Relaxed structures from a DFT study of interstitial H at the coincidence interface of B20 CoSi(001) with Ta-terminated WC-type TaN(0001)

They can include metastable forms and reference structures, such as a clean host or a free molecule. Learned potentials proposed many of the starting structures, and made any amorphous part.

A periodic cell (Co80HN63Si80Ta84), relaxed in r2SCAN with the first 74 atoms held:
308
Lattice="8.7644 0 0 -4.3822 17.5288 0 -0.3116 -1.0505 22.454" pbc="T T T"
Co 3.882 3.992 0.503
Co -0.502 4.121 0.508
Co 3.947 8.681 0.545
Co -0.561 8.758 0.528
Si 7.466 1.862 0.631
Si 3.067 6.29 0.577
Si -1.336 6.476 0.585
Si 2.982 1.716 0.663
Si 3.086 10.933 0.671
Si -1.466 11.014 0.71
Co -0.606 13.179 0.732
Co -0.593 17.106 0.742
Co 4.016 17.264 0.721
Co 4.055 13.082 0.756
Si 3.081 15.164 0.82
Si 1.692 13.062 0.906
Si -1.637 15.138 0.925
Si 1.684 17.248 0.906
Si 1.688 8.6 0.998
Si 1.69 4.043 1.128
Si 6.053 4.155 1.085
Co 0.833 6.434 1.306
Co 5.19 6.435 1.349
Si 6.054 8.641 1.275
Co 0.816 10.894 1.315
Co 5.2 1.917 1.366
Co 0.803 1.946 1.489
Co 0.853 15.151 1.524
Si -2.711 17.23 1.525
Co 5.17 10.843 1.577
Si -2.705 12.961 1.594
Co -3.662 15.147 1.78
N -0.018 4.941 19.437
N -0.019 -0.039 19.543
N 2.909 -0.026 19.532
N 5.828 0.007 19.532
N 7.292 2.448 19.5
N 1.429 2.474 19.473
N 4.379 2.505 19.486
N 2.913 4.954 19.464
N 5.825 4.983 19.461
N -1.473 7.415 19.494
N 1.437 7.44 19.463
N 4.38 7.473 19.518
N 0.001 9.927 19.483
N 2.921 9.933 19.542
N -2.922 9.959 19.544
N -1.463 12.439 19.6
N 1.44 12.474 19.552
N 4.381 12.469 19.633
N -2.93 14.991 19.624
N 0.008 15.025 19.561
N 2.909 14.967 19.618
Ta -1.467 4.138 20.834
Ta 2.89 1.722 20.862
Ta 2.886 6.648 20.875
Ta -1.422 9.074 20.869
Ta 4.372 -0.806 21.004
Ta 7.263 -0.847 20.96
Ta 0.023 1.628 21.005
Ta 5.803 1.726 21.044
Ta 1.437 4.118 21.017
Ta 4.364 4.226 20.956
Ta 0.008 6.552 20.969
Ta 5.821 6.644 21.05
Ta 1.441 9.048 21.025
Ta 4.381 9.159 21.033
Ta 0.008 11.543 21.02
Ta 2.894 11.606 20.99
Ta -1.439 14.159 20.99
Ta 1.46 -0.855 21.132
Ta 1.414 14.095 21.057
Ta -2.907 11.592 21.153
Ta 4.412 14.145 21.185
Co -1.41 5.436 2.615
Co 2.984 5.399 2.645
Co 7.33 0.992 2.729
Si 3.877 3.238 2.728
Si -0.542 3.275 2.73
Si -0.5 7.728 2.709
Si 3.85 7.706 2.718
Co 2.941 9.841 2.705
Co -1.393 9.891 2.746
Co 3.014 1.011 2.819
Si -0.473 12.103 2.868
Si 3.818 12.08 2.912
Co 2.932 14.161 2.882
Si -0.492 16.389 2.943
Co -1.393 14.209 2.981
Si 3.789 16.436 2.964
Si 0.839 5.484 3.456
Si 5.23 5.481 3.474
Si 0.833 9.897 3.531
Si 0.819 1.076 3.632
Si 5.233 1.052 3.579
Co 1.728 3.22 3.594
Co 6.101 3.214 3.573
Co 1.716 7.648 3.578
Co 6.11 7.649 3.575
Si 5.221 9.879 3.626
Si 0.841 14.222 3.709
Co -2.659 12.007 3.786
Co 1.701 12.001 3.78
Si -3.564 14.232 3.822
Co 1.704 16.35 3.802
Co -2.664 16.367 3.824
Co -0.492 4.17 4.829
Co 3.917 4.162 4.834
Si -1.353 6.316 4.874
Si 3.027 6.309 4.863
Co 3.899 8.547 4.89
Co -0.489 8.563 4.88
Co 3.913 -0.223 5.036
Co 8.268 -0.222 5.038
Si 3.023 1.915 4.971
Si 7.394 1.914 4.961
Si -1.341 10.687 5.049
Si 3.019 10.673 5.038
Co -0.48 12.914 5.083
Co 3.884 12.904 5.08
Si 3.01 15.052 5.146
Si -1.355 15.062 5.16
Si 1.637 4.127 5.675
Si 6.048 4.109 5.697
Co 0.765 6.367 5.728
Co 5.174 6.37 5.737
Si 1.647 8.503 5.741
Co 0.761 1.97 5.815
Co 5.186 1.959 5.821
Si 6.053 8.498 5.769
Si 1.627 -0.268 5.897
Co 0.772 10.722 5.912
Co 5.158 10.731 5.921
Si 1.653 12.854 5.938
Si 1.652 17.24 5.897
Si -2.726 12.861 5.951
Co -3.618 15.115 6.02
Co 0.783 15.098 5.999
Si 3.856 3.295 7.039
Co -1.415 5.429 6.999
Co 2.957 5.436 6.974
Co 2.955 1.063 7.122
Co 7.349 1.064 7.13
Si -0.56 3.297 7.141
Si 3.855 7.665 7.109
Co 2.95 9.783 7.148
Si -0.553 7.65 7.171
Co -1.416 9.781 7.169
Si -0.54 12.024 7.329
Si 3.841 12.024 7.34
Co -1.432 14.186 7.293
Co 2.957 14.18 7.282
Si -0.538 16.439 7.285
Si 3.835 16.458 7.364
Si 0.767 5.469 7.845
Si 5.25 5.495 7.841
Co 1.681 3.27 7.864
Co 1.662 7.601 7.938
Si 5.231 1.137 7.992
Si 0.767 1.157 8.017
Co 6.12 3.231 7.983
Co 6.114 7.574 8.031
Si 0.801 9.808 8.031
Si 5.237 9.84 8.028
Si 0.831 14.241 8.137
Co -2.695 16.448 8.146
Co 1.695 11.944 8.16
Co -2.667 11.973 8.197
Si -3.582 14.266 8.152
Co 1.728 16.399 8.178
Co 3.93 4.208 9.07
Si 3.008 6.3 9.229
Co 3.882 -0.115 9.332
Si 3 2.018 9.285
Co -0.559 4.225 9.317
Co 3.902 8.526 9.251
Co -0.512 8.498 9.41
Co 8.235 -0.062 9.537
Co -0.506 12.96 9.488
Co 3.856 12.954 9.515
Si 3.011 10.606 9.639
Si -1.377 15.182 9.606
Si 1.839 4.258 9.846
Si -1.36 10.7 9.753
Si 2.99 15.119 9.838
Si 7.363 2.111 9.928
Si -1.393 6.329 9.859
Si 5.979 4.267 10.022
Co 0.901 2.235 10.141
Co 5.017 2.155 10.128
Co 0.895 6.235 10.062
Co 5.014 6.345 10.082
Si 1.765 8.331 10.089
Si 5.971 -0.059 10.205
Si 1.721 0.043 10.166
Si 5.983 8.423 10.155
Si 1.623 12.8 10.25
Si -2.746 12.985 10.25
Co 0.828 10.516 10.293
Co 5.186 10.655 10.293
Co 0.739 15.195 10.31
Co -3.537 15.282 10.33
H 2.891 3.319 11.563
Ta 4.433 4.171 12.146
Ta 2.913 6.644 12.128
Ta 2.894 1.529 12.177
Ta 7.334 4.066 12.233
Ta 4.336 9.152 12.242
Ta -1.441 9.254 12.229
Ta -1.453 14.169 12.247
Ta -0.019 1.518 12.274
Ta 5.856 1.587 12.323
Ta 1.394 4.173 12.287
Ta -0.031 6.69 12.27
Ta 5.888 6.684 12.296
Ta 2.929 11.641 12.256
Ta 0.003 11.755 12.313
Ta 4.357 14.077 12.332
Ta 2.936 16.569 12.275
Ta -0.004 16.669 12.285
Ta 1.469 9.24 12.396
Ta -2.936 11.666 12.444
Ta 1.485 14.175 12.42
Ta -2.971 16.583 12.444
N 1.449 2.424 13.697
N 7.313 2.45 13.747
N 4.375 2.45 13.68
N -0.023 5.002 13.72
N 2.918 4.982 13.658
N 5.84 4.957 13.672
N -1.463 7.525 13.741
N 1.455 7.487 13.722
N 4.383 7.481 13.712
N -0.011 -0.091 13.826
N 2.906 -0.054 13.766
N 5.834 -0.083 13.771
N -0.017 10.027 13.776
N 2.934 9.992 13.785
N 5.833 9.971 13.769
N -1.463 12.507 13.819
N 1.454 12.474 13.813
N -2.929 14.931 13.816
N -0.012 14.99 13.787
N 2.934 14.958 13.839
N 4.384 12.463 13.852
Ta 2.914 1.624 15.146
Ta 1.452 4.129 15.136
Ta 4.374 4.129 15.111
Ta 7.297 4.129 15.141
Ta 2.918 6.64 15.123
Ta -0.007 1.618 15.183
Ta 5.834 1.619 15.178
Ta -0.007 6.65 15.156
Ta 5.836 6.641 15.155
Ta 1.456 9.146 15.206
Ta 4.379 9.14 15.189
Ta -1.467 9.151 15.183
Ta 2.918 11.646 15.232
Ta -0.006 11.655 15.231
Ta -1.464 14.148 15.238
Ta -0.008 16.648 15.209
Ta 2.913 16.641 15.226
Ta -2.924 11.645 15.264
Ta 1.456 14.144 15.259
Ta 4.378 14.137 15.267
Ta -2.927 16.637 15.251
N 1.452 2.462 16.6
N 4.372 2.466 16.594
N 7.294 2.455 16.612
N -0.005 4.962 16.586
N 2.913 4.963 16.572
N 5.829 4.965 16.582
N -1.472 7.465 16.609
N 1.456 7.465 16.605
N 4.375 7.468 16.607
N -0.005 9.974 16.647
N -0.009 -0.051 16.669
N 2.913 -0.044 16.651
N 5.833 -0.044 16.654
N 2.921 9.972 16.657
N 5.833 9.97 16.661
N -1.468 12.48 16.698
N 1.458 12.476 16.689
N 4.377 12.476 16.713
N -2.929 14.973 16.711
N -0.009 14.983 16.687
N 2.919 14.975 16.704
Ta 2.91 1.633 18.046
Ta -1.476 4.128 18.021
Ta 1.45 4.131 18.041
Ta 4.371 4.138 18.031
Ta -0.01 6.623 18.044
Ta 2.914 6.628 18.031
Ta -0.014 1.624 18.076
Ta 5.83 1.634 18.078
Ta 5.829 6.632 18.062
Ta -1.47 9.126 18.066
Ta 1.458 9.129 18.086
Ta 4.378 9.134 18.1
Ta -0.005 11.636 18.12
Ta 2.918 11.636 18.131
Ta -1.465 14.146 18.149
Ta 1.454 14.147 18.146
Ta -2.933 16.652 18.146
Ta -0.009 16.664 18.11
Ta 2.911 16.652 18.118
Ta -2.928 11.639 18.164
Ta 4.377 14.143 18.188

A periodic cell (Co80HN63Si80Ta84), relaxed in r2SCAN with the first 74 atoms held:
308
Lattice="8.7644 0 0 -4.3822 17.5288 0 -0.3116 -1.0505 22.454" pbc="T T T"
Co 3.882 3.992 0.503
Co -0.502 4.121 0.508
Co 3.947 8.681 0.545
Co -0.561 8.758 0.528
Si 7.466 1.862 0.631
Si 3.067 6.29 0.577
Si -1.336 6.476 0.585
Si 2.982 1.716 0.663
Si 3.086 10.933 0.671
Si -1.466 11.014 0.71
Co -0.606 13.179 0.732
Co -0.593 17.106 0.742
Co 4.016 17.264 0.721
Co 4.055 13.082 0.756
Si 3.081 15.164 0.82
Si 1.692 13.062 0.906
Si -1.637 15.138 0.925
Si 1.684 17.248 0.906
Si 1.688 8.6 0.998
Si 1.69 4.043 1.128
Si 6.053 4.155 1.085
Co 0.833 6.434 1.306
Co 5.19 6.435 1.349
Si 6.054 8.641 1.275
Co 0.816 10.894 1.315
Co 5.2 1.917 1.366
Co 0.803 1.946 1.489
Co 0.853 15.151 1.524
Si -2.711 17.23 1.525
Co 5.17 10.843 1.577
Si -2.705 12.961 1.594
Co -3.662 15.147 1.78
N -0.018 4.941 19.437
N -0.019 -0.039 19.543
N 2.909 -0.026 19.532
N 5.828 0.007 19.532
N 7.292 2.448 19.5
N 1.429 2.474 19.473
N 4.379 2.505 19.486
N 2.913 4.954 19.464
N 5.825 4.983 19.461
N -1.473 7.415 19.494
N 1.437 7.44 19.463
N 4.38 7.473 19.518
N 0.001 9.927 19.483
N 2.921 9.933 19.542
N -2.922 9.959 19.544
N -1.463 12.439 19.6
N 1.44 12.474 19.552
N 4.381 12.469 19.633
N -2.93 14.991 19.624
N 0.008 15.025 19.561
N 2.909 14.967 19.618
Ta -1.467 4.138 20.834
Ta 2.89 1.722 20.862
Ta 2.886 6.648 20.875
Ta -1.422 9.074 20.869
Ta 4.372 -0.806 21.004
Ta 7.263 -0.847 20.96
Ta 0.023 1.628 21.005
Ta 5.803 1.726 21.044
Ta 1.437 4.118 21.017
Ta 4.364 4.226 20.956
Ta 0.008 6.552 20.969
Ta 5.821 6.644 21.05
Ta 1.441 9.048 21.025
Ta 4.381 9.159 21.033
Ta 0.008 11.543 21.02
Ta 2.894 11.606 20.99
Ta -1.439 14.159 20.99
Ta 1.46 -0.855 21.132
Ta 1.414 14.095 21.057
Ta -2.907 11.592 21.153
Ta 4.412 14.145 21.185
Co -1.4 5.438 2.615
Co 2.993 5.4 2.645
Co 7.34 1 2.734
Si 3.886 3.242 2.732
Si -0.532 3.28 2.734
Si -0.491 7.733 2.707
Si 3.859 7.71 2.715
Co 2.949 9.846 2.703
Co -1.384 9.896 2.742
Co 3.021 1.015 2.821
Si -0.465 12.112 2.865
Si 3.827 12.09 2.909
Co 2.94 14.17 2.885
Si -0.483 16.398 2.945
Co -1.385 14.217 2.98
Si 3.799 16.445 2.967
Si 0.85 5.488 3.458
Si 5.242 5.484 3.473
Si 0.843 9.907 3.525
Si 0.83 1.086 3.638
Si 5.244 1.062 3.583
Co 1.738 3.226 3.601
Co 6.113 3.22 3.58
Co 1.726 7.652 3.575
Co 6.123 7.653 3.572
Si 5.234 9.888 3.622
Si 0.851 14.237 3.709
Co -2.649 12.02 3.782
Co 1.711 12.015 3.774
Si -3.552 14.246 3.823
Co -2.655 16.38 3.829
Co 1.714 16.363 3.807
Co -0.473 4.178 4.837
Co 3.936 4.169 4.839
Si -1.332 6.322 4.874
Si 3.043 6.315 4.858
Co -0.471 8.572 4.873
Co 3.915 8.556 4.88
Co 3.927 -0.209 5.042
Co 8.286 -0.207 5.044
Si 3.04 1.926 4.978
Si 7.414 1.928 4.971
Si -1.323 10.701 5.035
Si 3.037 10.687 5.024
Co -0.466 12.93 5.078
Co 3.899 12.919 5.076
Si 3.026 15.07 5.147
Si -1.34 15.079 5.16
Si 1.655 4.138 5.688
Si 6.074 4.121 5.705
Co 0.786 6.375 5.733
Co 5.196 6.378 5.727
Si 1.666 8.517 5.73
Co 0.783 1.99 5.832
Co 5.205 1.974 5.827
Si 6.073 8.512 5.757
Si 6.053 -0.269 5.904
Si 1.647 -0.249 5.906
Co 0.79 10.741 5.894
Co 5.176 10.75 5.906
Si -2.708 12.881 5.946
Si 1.67 12.876 5.93
Co -3.601 15.135 6.022
Co 0.798 15.119 6
Si 3.875 3.306 7.047
Co -1.378 5.445 7.011
Co 2.984 5.448 6.97
Co 2.974 1.086 7.139
Co 7.375 1.083 7.142
Si 3.882 7.684 7.086
Co -1.392 9.803 7.148
Co 2.975 9.807 7.13
Si -0.522 3.319 7.171
Si -0.525 7.668 7.156
Si -0.517 12.046 7.319
Si 3.866 12.047 7.328
Co -1.412 14.207 7.294
Co 2.977 14.2 7.28
Si -0.519 16.46 7.295
Si 3.857 16.478 7.373
Si 5.279 5.515 7.825
Co 1.711 3.306 7.904
Si 0.809 5.492 7.877
Co 1.694 7.627 7.921
Si 0.793 1.183 8.036
Si 5.255 1.162 8
Co 6.156 3.252 7.997
Co 6.142 7.594 8.013
Si 0.829 9.838 8.004
Si 5.272 9.868 8.008
Co 1.718 11.975 8.142
Si 0.85 14.263 8.136
Co -2.642 11.992 8.191
Si -3.558 14.284 8.153
Co 1.748 16.42 8.185
Co -2.674 16.469 8.157
Co 3.979 4.233 9.065
Si 3.039 6.325 9.195
Co 3.952 8.555 9.212
Co 3.91 -0.087 9.348
Si 3.032 2.054 9.322
Co -0.502 4.255 9.362
Co -0.484 8.536 9.36
Co -0.482 12.971 9.484
Co 3.886 12.969 9.508
Co 8.262 -0.049 9.563
Si 3.055 10.646 9.594
Si -1.357 15.2 9.615
Si -1.332 10.711 9.735
Si -1.352 6.356 9.805
Si 3.01 15.134 9.834
Si 7.393 2.132 9.916
Si 1.961 4.274 9.939
Si 6.011 4.314 10.03
Si 1.858 8.402 10.041
Co 5.062 2.192 10.135
Co 0.955 6.298 10.088
Co 5.029 6.375 10.061
Si 6.008 8.432 10.143
Si 5.996 -0.042 10.211
Si 1.748 0.064 10.177
Co 0.924 2.265 10.156
Si 1.65 12.817 10.242
Si -2.717 12.987 10.249
Co 0.876 10.547 10.256
Co 5.215 10.662 10.291
Co 0.759 15.205 10.314
Co -3.519 15.279 10.333
H -0.035 8.343 11.639
Ta 4.341 4.153 12.111
Ta 2.889 6.612 12.125
Ta 2.902 1.588 12.164
Ta 7.308 4.03 12.248
Ta 4.313 9.135 12.22
Ta 2.921 11.634 12.249
Ta -1.451 14.168 12.247
Ta -0.022 1.509 12.276
Ta 5.842 1.58 12.334
Ta 1.387 4.122 12.299
Ta -0.064 6.561 12.303
Ta 5.867 6.63 12.28
Ta -1.523 9.255 12.254
Ta 0.002 11.737 12.3
Ta 4.354 14.078 12.33
Ta 2.928 16.564 12.282
Ta -0.012 16.676 12.283
Ta 1.482 9.234 12.393
Ta -2.951 11.679 12.443
Ta 1.478 14.171 12.42
Ta -2.966 16.59 12.44
N 1.442 2.411 13.704
N 4.358 2.448 13.679
N 5.822 4.936 13.677
N 2.901 4.965 13.661
N -1.482 7.504 13.737
N 1.434 7.463 13.712
N 4.369 7.467 13.696
N -0.014 -0.098 13.827
N 2.905 -0.059 13.769
N 5.827 -0.089 13.774
N 7.299 2.43 13.762
N -0.04 4.97 13.752
N -0.025 10.018 13.77
N 2.922 9.98 13.773
N 5.82 9.966 13.765
N -1.47 12.502 13.813
N 1.448 12.466 13.807
N -2.932 14.93 13.812
N -0.016 14.987 13.787
N 2.929 14.952 13.84
N 4.374 12.462 13.854
Ta 2.907 1.617 15.146
Ta 1.443 4.117 15.145
Ta 4.362 4.12 15.108
Ta 2.906 6.629 15.119
Ta 5.823 6.629 15.15
Ta -0.014 1.608 15.188
Ta 5.824 1.61 15.183
Ta 7.282 4.116 15.152
Ta -0.019 6.637 15.165
Ta -1.477 9.141 15.182
Ta 1.446 9.135 15.201
Ta 4.369 9.13 15.181
Ta -0.013 11.648 15.225
Ta 2.911 11.64 15.229
Ta -1.468 14.142 15.235
Ta -0.014 16.643 15.21
Ta 2.909 16.635 15.227
Ta -2.931 11.64 15.262
Ta 1.45 14.138 15.258
Ta 4.373 14.133 15.266
Ta -2.931 16.632 15.25
N 7.287 2.447 16.617
N 1.446 2.455 16.606
N 4.366 2.461 16.597
N -0.013 4.955 16.593
N 2.906 4.958 16.574
N 5.82 4.96 16.584
N -1.481 7.459 16.608
N 1.448 7.459 16.602
N 4.368 7.463 16.602
N -0.011 9.968 16.642
N -0.013 -0.057 16.671
N 2.909 -0.049 16.653
N 5.829 -0.049 16.656
N 2.915 9.966 16.651
N 5.826 9.964 16.657
N -1.472 12.475 16.695
N 1.453 12.47 16.686
N 4.372 12.471 16.711
N -2.932 14.968 16.71
N -0.013 14.978 16.686
N 2.916 14.97 16.704
Ta 2.908 1.629 18.047
Ta -1.48 4.125 18.024
Ta 1.447 4.128 18.044
Ta 4.367 4.135 18.032
Ta -0.014 6.62 18.045
Ta 2.91 6.625 18.029
Ta -0.016 1.62 18.078
Ta 5.827 1.631 18.08
Ta 5.825 6.63 18.061
Ta -1.474 9.123 18.065
Ta 1.454 9.126 18.084
Ta 4.374 9.132 18.097
Ta -0.008 11.633 18.118
Ta 2.915 11.633 18.129
Ta -1.468 14.143 18.148
Ta 1.452 14.144 18.146
Ta -2.934 16.649 18.146
Ta 2.908 16.648 18.119
Ta -0.011 16.661 18.111
Ta -2.931 11.636 18.163
Ta 4.374 14.14 18.188

A periodic cell (Co80HN63Si80Ta84), relaxed in r2SCAN with the first 74 atoms held:
308
Lattice="8.7644 0 0 -4.3822 17.5288 0 -0.3116 -1.0505 22.454" pbc="T T T"
Co 3.882 3.992 0.503
Co -0.502 4.121 0.508
Co 3.947 8.681 0.545
Co -0.561 8.758 0.528
Si 7.466 1.862 0.631
Si 3.067 6.29 0.577
Si -1.336 6.476 0.585
Si 2.982 1.716 0.663
Si 3.086 10.933 0.671
Si -1.466 11.014 0.71
Co -0.606 13.179 0.732
Co -0.593 17.106 0.742
Co 4.016 17.264 0.721
Co 4.055 13.082 0.756
Si 3.081 15.164 0.82
Si 1.692 13.062 0.906
Si -1.637 15.138 0.925
Si 1.684 17.248 0.906
Si 1.688 8.6 0.998
Si 1.69 4.043 1.128
Si 6.053 4.155 1.085
Co 0.833 6.434 1.306
Co 5.19 6.435 1.349
Si 6.054 8.641 1.275
Co 0.816 10.894 1.315
Co 5.2 1.917 1.366
Co 0.803 1.946 1.489
Co 0.853 15.151 1.524
Si -2.711 17.23 1.525
Co 5.17 10.843 1.577
Si -2.705 12.961 1.594
Co -3.662 15.147 1.78
N -0.018 4.941 19.437
N -0.019 -0.039 19.543
N 2.909 -0.026 19.532
N 5.828 0.007 19.532
N 7.292 2.448 19.5
N 1.429 2.474 19.473
N 4.379 2.505 19.486
N 2.913 4.954 19.464
N 5.825 4.983 19.461
N -1.473 7.415 19.494
N 1.437 7.44 19.463
N 4.38 7.473 19.518
N 0.001 9.927 19.483
N 2.921 9.933 19.542
N -2.922 9.959 19.544
N -1.463 12.439 19.6
N 1.44 12.474 19.552
N 4.381 12.469 19.633
N -2.93 14.991 19.624
N 0.008 15.025 19.561
N 2.909 14.967 19.618
Ta -1.467 4.138 20.834
Ta 2.89 1.722 20.862
Ta 2.886 6.648 20.875
Ta -1.422 9.074 20.869
Ta 4.372 -0.806 21.004
Ta 7.263 -0.847 20.96
Ta 0.023 1.628 21.005
Ta 5.803 1.726 21.044
Ta 1.437 4.118 21.017
Ta 4.364 4.226 20.956
Ta 0.008 6.552 20.969
Ta 5.821 6.644 21.05
Ta 1.441 9.048 21.025
Ta 4.381 9.159 21.033
Ta 0.008 11.543 21.02
Ta 2.894 11.606 20.99
Ta -1.439 14.159 20.99
Ta 1.46 -0.855 21.132
Ta 1.414 14.095 21.057
Ta -2.907 11.592 21.153
Ta 4.412 14.145 21.185
Co -1.405 5.434 2.614
Co 2.987 5.396 2.643
Co 7.334 0.99 2.729
Si 3.881 3.236 2.728
Si -0.537 3.274 2.731
Si -0.497 7.728 2.707
Si 3.852 7.705 2.716
Co 2.942 9.841 2.704
Co -1.391 9.891 2.745
Co 3.018 1.008 2.818
Si -0.471 12.102 2.869
Si 3.819 12.079 2.913
Co 2.934 14.159 2.883
Si -0.489 16.387 2.943
Co -1.39 14.207 2.981
Si 3.791 16.434 2.965
Si 0.843 5.48 3.456
Si 5.234 5.477 3.47
Si 0.836 9.896 3.529
Si 5.238 1.048 3.578
Si 0.824 1.071 3.632
Co 1.733 3.215 3.594
Co 6.108 3.21 3.573
Co 1.719 7.644 3.576
Co 6.114 7.648 3.572
Si 5.222 9.879 3.625
Si 0.843 14.22 3.711
Co -2.658 12.006 3.786
Co 1.703 11.999 3.783
Si -3.562 14.23 3.823
Co 1.708 16.345 3.803
Co -2.66 16.363 3.825
Co -0.485 4.167 4.835
Co 3.925 4.155 4.831
Si -1.347 6.312 4.871
Si 3.031 6.303 4.858
Co 3.898 8.546 4.884
Co -0.484 8.562 4.876
Co 3.919 -0.229 5.038
Co 8.277 -0.229 5.039
Si 3.031 1.907 4.971
Si 7.403 1.908 4.96
Si -1.338 10.686 5.049
Si 3.022 10.671 5.042
Co -0.476 12.91 5.085
Co 3.888 12.9 5.083
Si 3.015 15.047 5.149
Si -1.351 15.058 5.162
Si 1.649 4.117 5.676
Si 6.059 4.104 5.696
Co 0.773 6.359 5.73
Co 5.177 6.364 5.72
Si 1.655 8.498 5.739
Co 0.773 1.962 5.816
Co 5.196 1.95 5.816
Si 6.053 8.502 5.756
Si 1.635 -0.275 5.9
Co 0.776 10.716 5.914
Co 5.159 10.728 5.923
Si 1.657 12.848 5.943
Si 1.659 17.233 5.898
Si -2.723 12.856 5.954
Co -3.612 15.109 6.023
Co 0.788 15.093 6.002
Si 3.864 3.282 7.035
Co -1.391 5.432 7.015
Co 2.972 5.428 6.968
Co 2.964 1.056 7.126
Co 7.361 1.052 7.129
Si -0.542 3.28 7.135
Si -0.531 7.664 7.14
Si 3.853 7.66 7.104
Co -1.412 9.781 7.168
Co 2.954 9.775 7.154
Si -0.534 12.017 7.332
Si 3.844 12.015 7.347
Co -1.428 14.18 7.296
Co 2.962 14.173 7.285
Si -0.531 16.433 7.289
Si 3.844 16.449 7.368
Si 0.811 5.438 7.843
Si 5.245 5.485 7.806
Co 1.702 3.26 7.876
Co 1.678 7.587 7.942
Si 5.242 1.131 7.988
Si 0.778 1.151 8.023
Co 6.134 3.217 7.966
Co 6.093 7.593 7.981
Si 0.812 9.801 8.035
Si 5.233 9.832 8.037
Si 0.837 14.236 8.141
Co -2.688 16.443 8.15
Co 1.703 11.934 8.167
Co -2.665 11.963 8.201
Si -3.578 14.258 8.157
Co 1.737 16.392 8.181
Co 3.971 4.199 9.061
Co 3.898 -0.117 9.337
Si 3.02 2.021 9.305
Co -0.526 4.168 9.299
Si 3.019 6.285 9.257
Co 3.902 8.505 9.27
Si -1.351 6.291 9.381
Co -0.501 8.472 9.389
Co 3.861 12.942 9.526
Co -0.501 12.951 9.486
Co 8.248 -0.08 9.551
Si -1.37 15.178 9.608
Si 3.013 10.58 9.665
Si -1.358 10.68 9.736
Si 2.996 15.111 9.844
Si 7.379 2.091 9.913
Si 1.94 4.218 9.914
Si 6.022 4.267 10.008
Co 0.878 6.185 10.045
Co 5.063 6.316 10.049
Co 0.913 2.228 10.138
Co 5.046 2.157 10.121
Si 1.73 8.289 10.111
Si 5.985 -0.063 10.205
Si 1.741 0.043 10.169
Si 6.014 8.36 10.164
Co 0.821 10.513 10.297
Co 5.2 10.629 10.303
Si 1.625 12.797 10.253
Si -2.737 12.976 10.251
Co 0.742 15.193 10.313
Co -3.529 15.271 10.331
H -1.45 5.822 11.666
Ta 4.341 4.159 12.091
Ta 2.906 6.684 12.124
Ta 2.899 1.596 12.152
Ta 7.323 3.994 12.241
Ta -1.441 9.246 12.227
Ta -1.454 14.174 12.248
Ta -0.015 1.514 12.275
Ta 5.842 1.582 12.326
Ta 1.405 4.147 12.289
Ta 0.036 6.743 12.272
Ta 5.807 6.698 12.325
Ta 4.34 9.167 12.251
Ta 2.933 11.654 12.262
Ta 0.001 11.76 12.314
Ta 4.36 14.083 12.334
Ta 2.932 16.568 12.28
Ta -0.014 16.683 12.281
Ta 1.478 9.268 12.4
Ta -2.932 11.671 12.446
Ta 1.483 14.18 12.421
Ta -2.965 16.594 12.441
N 2.907 4.984 13.649
N 1.444 2.427 13.694
N 4.362 2.459 13.668
N -0.031 5.007 13.716
N 5.826 4.954 13.666
N -1.47 7.527 13.738
N 1.452 7.494 13.727
N 4.377 7.488 13.73
N -0.012 -0.09 13.827
N 2.906 -0.051 13.767
N 5.829 -0.082 13.773
N 7.304 2.441 13.755
N -0.016 10.031 13.778
N 2.938 10.002 13.798
N 5.834 9.974 13.771
N -1.462 12.51 13.822
N 1.454 12.479 13.815
N -2.928 14.937 13.815
N -0.013 14.995 13.785
N 2.934 14.961 13.842
N 4.386 12.469 13.855
Ta 2.909 1.627 15.141
Ta 1.445 4.132 15.132
Ta 4.366 4.131 15.099
Ta 7.289 4.131 15.139
Ta 2.913 6.64 15.127
Ta -0.011 1.618 15.185
Ta 5.827 1.62 15.179
Ta -0.013 6.65 15.155
Ta 5.832 6.639 15.16
Ta 4.378 9.145 15.196
Ta -1.467 9.153 15.182
Ta 1.456 9.151 15.21
Ta -0.006 11.659 15.232
Ta 2.919 11.652 15.236
Ta -1.464 14.151 15.238
Ta 2.911 16.643 15.227
Ta -0.012 16.652 15.208
Ta -2.923 11.649 15.265
Ta 1.455 14.148 15.26
Ta 4.379 14.141 15.268
Ta -2.928 16.64 15.25
N 1.448 2.463 16.601
N 4.368 2.468 16.592
N 7.29 2.455 16.611
N -0.01 4.964 16.584
N 2.91 4.965 16.57
N 5.824 4.965 16.58
N -1.474 7.466 16.609
N 1.453 7.466 16.605
N 4.372 7.469 16.61
N -0.006 9.976 16.648
N -0.011 -0.05 16.669
N 2.911 -0.042 16.651
N 5.831 -0.042 16.654
N 2.92 9.975 16.66
N 5.833 9.972 16.663
N -1.468 12.482 16.699
N 1.457 12.478 16.691
N 4.377 12.478 16.715
N -2.929 14.975 16.711
N -0.01 14.986 16.687
N 2.919 14.977 16.706
Ta 2.909 1.634 18.044
Ta -1.478 4.128 18.02
Ta 1.448 4.132 18.04
Ta 4.369 4.138 18.029
Ta -0.012 6.624 18.043
Ta 2.912 6.628 18.031
Ta -0.015 1.625 18.076
Ta 5.828 1.635 18.078
Ta 5.828 6.633 18.062
Ta -1.471 9.126 18.066
Ta 1.457 9.13 18.087
Ta 4.377 9.135 18.102
Ta -0.006 11.637 18.12
Ta 2.918 11.638 18.133
Ta -1.466 14.147 18.149
Ta 1.453 14.149 18.147
Ta -2.933 16.653 18.146
Ta -0.01 16.665 18.11
Ta 2.91 16.653 18.119
Ta -2.928 11.64 18.165
Ta 4.376 14.144 18.188
